Relaxed crystal structures

Zr3C2 (R-3m), relaxed in r2SCAN:
{"group": "R-3m", "cell": {"a": 3.337, "c": 24.456}, "sites": [["Zr", "3a", 0, 0, 0], ["Zr", "6c", 0, 0, 0.2271], ["C", "6c", 0, 0, 0.391]]}

Zr2C (P-3m1), relaxed in r2SCAN:
{"group": "P-3m1", "cell": {"a": 3.324, "c": 5.458}, "sites": [["Zr", "2d", "1/3", "2/3", 0.2324], ["C", "1a", 0, 0, 0]]}

Hf3ZrC2 (R-3m), relaxed in r2SCAN:
{"group": "R-3m", "cell": {"a": 6.594, "c": 15.841}, "sites": [["Hf", "18h", 0.1655, 0.8345, 0.5891], ["Zr", "6c", 0, 0, 0.2515], ["C", "3a", 0, 0, 0], ["C", "9e", 0.5, 0, 0]]}

Zr3C (R-3m), relaxed in r2SCAN:
{"group": "R-3m", "cell": {"a": 3.286, "c": 24.227}, "sites": [["Zr", "3a", 0, 0, 0], ["Zr", "6c", 0, 0, 0.2207], ["C", "3b", 0, 0, 0.5]]}

Zr8C5 (R-3m), relaxed in r2SCAN:
{"group": "R-3m", "cell": {"a": 6.665, "c": 16.312}, "sites": [["Zr", "6c", 0, 0, 0.2433], ["Zr", "18h", 0.1624, 0.8376, 0.0874], ["C", "3a", 0, 0, 0], ["C", "3b", 0, 0, 0.5], ["C", "9d", 0.5, 0, 0.5]]}

Hf5ZrC4 (C2/m), relaxed in r2SCAN:
{"group": "C2/m", "cell": {"a": 14.221, "b": 3.303, "c": 6.604, "beta": 104.31}, "sites": [["Hf", "2a", 0, 0, 0], ["Hf", "4i", 0.3349, 0, 0.1796], ["Hf", "4i", 0.3349, 0, 0.6496], ["Zr", "2c", 0, 0, 0.5], ["C", "4i", 0.1702, 0, 0.591], ["C", "4i", 0.4973, 0, 0.242]]}

Zr3C2 (R-3m), relaxed in PBEsol:
{"group": "R-3m", "cell": {"a": 3.31, "c": 24.114}, "sites": [["Zr", "3a", 0, 0, 0], ["Zr", "6c", 0, 0, 0.2264], ["C", "6c", 0, 0, 0.3913]]}

Zr3C2 (R-3m), no spin, relaxed in r2SCAN:
{"group": "R-3m", "cell": {"a": 3.34, "c": 24.411}, "sites": [["Zr", "3a", 0, 0, 0], ["Zr", "6c", 0, 0, 0.2268], ["C", "6c", 0, 0, 0.3912]]}
